Relaxed structures: P4/nmm NaMgAs(101) on P-1 HfZrO4(110) [baddeleyite (110)]

3 cells of NaMgAs(101) on 3 of HfZrO4(110), with [10-1] along [1-1-1]; the film is strained by +3.5% and +2.0% in the plane and −1.2% along its normal. The learned potential PET-MAD placed the film on the substrate, for up to three pairs of terminations. DFT then relaxed up to 6 Å on each side of the interface, with the rest of the substrate held and the rest of the film rigid, and the same atoms of each slab alone.

The interface (30 As, 30 Hf, 30 Mg, 30 Na, 120 O and 30 Zr atoms), relaxed in r2SCAN+rVV10:
270
Lattice="-4.4739 7.2366 0 -11.41 -7.2366 0 0 0 48" pbc="T T F"
O -8.845 -3.066 6.537
O -8.024 4.171 6.537
O -2.73 4.171 6.537
O -11.625 -2.977 6.586
O -6.331 -2.977 6.586
O -5.51 4.26 6.586
O -14.426 -0.101 6.662
O -9.131 -0.101 6.662
O -3.837 -0.101 6.662
Zr -12.803 -4.66 6.898
Zr -7.509 -4.66 6.898
O -11.842 0.484 6.865
O -6.548 0.484 6.865
O -1.253 0.484 6.865
Zr -6.688 2.577 6.898
Hf -12.895 -1.35 7.046
Hf -7.6 -1.35 7.046
Hf -2.305 -1.35 7.046
O -11.128 -4.966 8.019
O -10.307 2.271 8.019
O -5.013 2.271 8.019
Hf -10.159 -3.165 8.162
Hf -9.338 4.072 8.162
Hf -4.044 4.072 8.162
Zr -15.456 0.232 8.298
Zr -10.162 0.231 8.298
Zr -4.867 0.231 8.298
O -8.506 -4.538 8.553
O -11.428 -1.46 8.62
O -6.133 -1.46 8.62
O -7.685 2.699 8.553
O -2.39 2.699 8.553
O -5.312 5.776 8.62
O -14.053 -1.551 8.733
O -8.758 -1.551 8.733
O -3.463 -1.551 8.733
O -14.272 0.665 10.09
O -8.977 0.665 10.09
O -3.683 0.665 10.09
O -10.158 -3.607 10.24
O -11.631 0.752 10.16
O -6.337 0.752 10.16
O -1.042 0.752 10.16
O -9.338 3.63 10.24
O -4.043 3.63 10.24
Zr -12.817 -1.013 10.402
Zr -7.522 -1.013 10.402
Zr -2.227 -1.013 10.402
Hf -8.45 -4.854 10.589
Hf -7.629 2.382 10.589
Hf -2.334 2.382 10.589
O -12.816 -3.05 10.835
O -7.521 -3.05 10.835
O -6.7 4.187 10.835
O -11.071 -1.292 11.558
O -5.777 -1.292 11.558
O -4.956 5.944 11.558
Hf -11.011 -6.716 11.869
Hf -10.19 0.521 11.869
Hf -4.896 0.52 11.869
Zr -11.079 -3.291 12.056
Zr -5.784 -3.292 12.056
Zr -4.963 3.945 12.056
O -13.732 -0.681 12.176
O -8.438 -0.681 12.176
O -3.143 -0.681 12.176
O -12.308 -5.076 12.272
O -9.66 -5.016 12.32
O -11.487 2.16 12.272
O -8.839 2.221 12.32
O -6.193 2.16 12.272
O -3.544 2.221 12.32
O -9.799 -2.831 13.725
O -4.505 -2.831 13.725
O -3.684 4.405 13.725
O -12.446 -2.77 13.774
O -7.151 -2.77 13.774
O -6.33 4.466 13.774
O -15.495 0.071 13.869
O -10.201 0.071 13.869
O -4.906 0.071 13.869
Zr -8.38 -4.555 13.99
Zr -7.559 2.681 13.99
Zr -2.265 2.681 13.99
Hf -13.742 -1.131 14.177
Hf -8.448 -1.131 14.177
Hf -3.153 -1.131 14.177
O -12.862 0.682 14.488
O -7.567 0.682 14.488
O -2.272 0.682 14.488
O -11.905 -4.809 15.182
O -11.084 2.428 15.182
O -5.79 2.428 15.182
Hf -11.024 -2.996 15.493
Hf -5.729 -2.996 15.493
Hf -4.909 4.24 15.493
Zr -11.092 0.429 15.68
Zr -5.797 0.428 15.68
Zr -0.503 0.428 15.68
O -9.271 -4.197 15.8
O -8.451 3.039 15.8
O -3.156 3.039 15.8
O -12.321 -1.357 15.896
O -7.026 -1.357 15.896
O -14.967 -1.296 15.944
O -9.673 -1.296 15.944
O -4.378 -1.296 15.944
O -6.206 5.88 15.896
O -10.633 -6.348 17.349
O -9.812 0.889 17.349
O -4.518 0.889 17.349
O -12.459 0.95 17.398
O -7.164 0.95 17.398
O -1.869 0.95 17.398
O -11.034 -3.446 17.494
O -5.74 -3.446 17.494
O -4.919 3.791 17.494
Zr -13.688 -0.835 17.614
Zr -8.393 -0.835 17.614
Zr -3.098 -0.835 17.614
Hf -9.282 -4.647 17.801
Hf -8.461 2.589 17.801
Hf -3.166 2.589 17.801
O -13.695 -2.835 18.112
O -8.401 -2.835 18.112
O -7.58 4.402 18.112
O -11.912 -1.083 18.811
O -6.628 -1.078 18.817
O -5.809 6.145 18.802
Hf -11.033 0.72 19.133
Hf -5.731 0.729 19.125
Hf -0.458 0.729 19.096
Zr -11.937 -3.105 19.283
Zr -6.639 -3.105 19.261
Zr -5.828 4.133 19.304
O -14.576 -0.459 19.425
O -9.263 -0.469 19.442
O -7.846 -4.886 19.533
O -3.959 -0.463 19.454
O -7.028 2.349 19.527
O -1.752 2.349 19.5
O -10.499 -4.81 19.595
O -9.67 2.433 19.596
O -4.388 2.449 19.584
O -13.295 -2.602 20.914
O -10.643 -2.588 20.922
O -5.381 -2.578 20.862
O -4.59 4.661 20.943
O -8.003 -2.638 21.029
O -0.493 0.293 21.095
O -7.178 4.538 21.109
O -10.983 0.362 21.16
O -5.699 0.38 21.154
Zr -9.242 -4.372 21.315
Zr -8.447 2.887 21.322
Zr -3.131 2.928 21.286
Hf -14.618 -0.969 21.418
Hf -9.296 -0.888 21.444
Hf -3.969 -0.936 21.474
O -13.681 0.838 21.773
O -8.295 0.893 21.786
O -3.167 0.934 21.846
O -12.724 -4.641 22.339
Hf -11.829 -2.864 22.604
Hf -6.554 -2.778 22.571
O -7.527 -4.632 22.809
Hf -5.637 4.505 22.833
Zr -6.578 0.489 22.949
Zr -1.365 0.603 22.86
O -10.204 -3.994 22.988
O -13.177 -1.326 23.002
O -2.502 -1.129 23.046
Zr -12.048 0.461 22.964
O -6.513 2.63 23.009
O -9.367 3.396 22.981
O -7.87 -1.17 23.131
O -5.295 -1.171 23.07
O -10.573 -1.098 23.149
O -3.744 3.716 23.06
O -4.38 6.34 23.195
Mg -14.488 -1.943 24.484
Mg -9.292 -0.742 24.593
Na -3.916 -1.963 24.713
Na -10.075 -4.985 24.913
Mg -6.642 2.544 25.143
Na -11.509 2.585 25.235
As -12.763 -4.334 25.605
As -12.728 0.016 25.744
As -8.964 1.678 25.657
As -5.115 0.443 25.8
As -5.477 4.717 25.763
As -8.652 -2.554 26.218
Mg -3.859 2.701 26.459
Mg -11.396 -2.206 26.594
Mg -7.509 -0.074 26.853
Na -1.956 -0.125 27.036
Na -5.59 -3.103 27.537
Na -9.266 -5.356 27.704
Na -14.538 -1.516 27.93
Na -10.572 0.673 28.058
Na -6.648 3.333 28.266
Mg -12.641 -4.424 28.432
Mg -5.033 0.402 28.528
Mg -8.848 -2.108 28.722
As -3.78 2.653 29.28
As -11.449 -2.183 29.36
As -7.599 0.21 29.49
As -11.338 -6.537 29.58
As -3.726 -1.723 29.59
As -7.459 -4.207 29.698
Mg -10.099 -4.278 30.442
Mg -6.296 -1.866 30.442
Mg -2.493 0.547 30.442
Na -12.775 0.051 30.931
Na -8.972 2.463 30.931
Na -5.169 4.875 30.931
Na -13.196 -3.56 31.792
Na -9.392 -1.148 31.792
Na -5.589 1.265 31.792
Mg -11.394 -6.468 32.279
Mg -7.591 -4.056 32.279
Mg -3.787 -1.644 32.279
As -10.179 -4.165 33.1
As -6.375 -1.753 33.1
As -2.572 0.659 33.1
As -14.557 -1.335 33.295
As -10.754 1.078 33.295
As -6.95 3.49 33.295
Mg -13.342 0.967 34.115
Mg -9.538 3.379 34.115
Mg -5.735 5.791 34.115
Na -11.544 -1.941 34.604
Na -7.741 0.471 34.604
Na -3.937 2.883 34.604
Na -11.964 -5.551 35.465
Na -8.161 -3.139 35.465
Na -4.358 -0.727 35.465
Mg -14.637 -1.223 35.952
Mg -10.833 1.189 35.952
Mg -7.03 3.601 35.952
As -13.421 1.08 36.773
As -9.618 3.492 36.773
As -5.815 5.904 36.773
As -13.319 -3.324 36.948
As -9.516 -0.912 36.948
As -5.713 1.5 36.948
Mg -12.092 -1.049 37.772
Mg -8.289 1.363 37.772
Mg -4.485 3.776 37.772
Na -10.335 -3.905 38.177
Na -6.531 -1.492 38.177
Na -2.728 0.92 38.177
Na -15.21 -0.279 39.05
Na -11.407 2.134 39.05
Na -7.604 4.546 39.05
Mg -13.419 -3.193 39.657
Mg -9.616 -0.78 39.657
Mg -5.812 1.632 39.657
As -12.171 -0.95 40.406
As -8.367 1.462 40.406
As -4.564 3.875 40.406
As -12.073 -5.335 40.763
As -8.269 -2.923 40.763
As -4.466 -0.511 40.763
Mg -10.853 -3.043 41.307
Mg -7.049 -0.631 41.307
Mg -3.246 1.781 41.307
Na -13.604 1.392 41.501
Na -9.8 3.804 41.501
Na -5.997 6.216 41.501

The strained slab of P4/nmm NaMgAs(101) alone (30 As, 30 Mg and 30 Na atoms), relaxed in r2SCAN+rVV10:
90
Lattice="-4.4739 7.2366 0 -11.41 -7.2366 0 0 0 30.24" pbc="T T F"
Na -11.165 -6.9 6.773
Na -7.361 -4.487 6.777
Na -3.555 -2.073 6.772
Mg -13.897 -2.459 6.995
Mg -10.095 -0.047 6.995
Mg -6.292 2.365 6.996
As -12.68 -0.169 7.538
As -8.876 2.243 7.538
As -5.071 4.654 7.535
As -12.575 -4.551 7.885
As -8.774 -2.139 7.885
As -4.97 0.272 7.885
Mg -11.327 -2.314 8.635
Mg -7.524 0.097 8.633
Mg -3.719 2.508 8.633
Na -9.544 -5.238 9.257
Na -5.733 -2.823 9.257
Na -1.927 -0.424 9.264
Na -14.388 -1.598 10.154
Na -10.584 0.815 10.153
Na -6.786 3.215 10.161
Mg -12.653 -4.46 10.528
Mg -8.849 -2.047 10.528
Mg -5.045 0.364 10.527
As -11.424 -2.183 11.362
As -7.62 0.229 11.361
As -3.818 2.641 11.361
As -11.324 -6.579 11.541
As -7.52 -4.166 11.541
As -3.716 -1.755 11.541
Mg -10.103 -4.294 12.371
Mg -6.299 -1.882 12.371
Mg -2.496 0.53 12.371
Na -12.779 0.034 12.859
Na -8.976 2.447 12.859
Na -5.172 4.859 12.859
Na -13.199 -3.576 13.72
Na -9.396 -1.164 13.72
Na -5.593 1.248 13.72
Mg -11.398 -6.485 14.208
Mg -7.594 -4.072 14.208
Mg -3.791 -1.66 14.208
As -10.182 -4.181 15.029
As -6.379 -1.769 15.029
As -2.575 0.643 15.029
As -14.56 -1.351 15.223
As -10.757 1.061 15.223
As -6.954 3.473 15.223
Mg -13.345 0.951 16.044
Mg -9.542 3.363 16.044
Mg -5.738 5.775 16.044
Na -11.548 -1.957 16.532
Na -7.744 0.455 16.532
Na -3.941 2.867 16.532
Na -11.968 -5.568 17.393
Na -8.165 -3.156 17.393
Na -4.361 -0.743 17.393
Mg -14.64 -1.24 17.881
Mg -10.837 1.172 17.881
Mg -7.033 3.585 17.881
As -13.425 1.063 18.702
As -9.621 3.476 18.702
As -5.818 5.888 18.702
As -13.323 -3.341 18.876
As -9.52 -0.928 18.876
As -5.716 1.484 18.876
Mg -12.095 -1.065 19.701
Mg -8.292 1.347 19.701
Mg -4.489 3.759 19.701
Na -10.338 -3.921 20.105
Na -6.535 -1.509 20.105
Na -2.731 0.903 20.105
Na -15.214 -0.295 20.978
Na -11.41 2.117 20.978
Na -7.607 4.529 20.978
Mg -13.422 -3.209 21.585
Mg -9.619 -0.797 21.585
Mg -5.816 1.615 21.585
As -12.174 -0.966 22.334
As -8.371 1.446 22.334
As -4.568 3.858 22.334
As -12.076 -5.351 22.691
As -8.273 -2.939 22.691
As -4.469 -0.527 22.691
Mg -10.856 -3.059 23.235
Mg -7.053 -0.647 23.235
Mg -3.249 1.765 23.235
Na -13.607 1.376 23.429
Na -9.804 3.788 23.429
Na -6 6.2 23.429
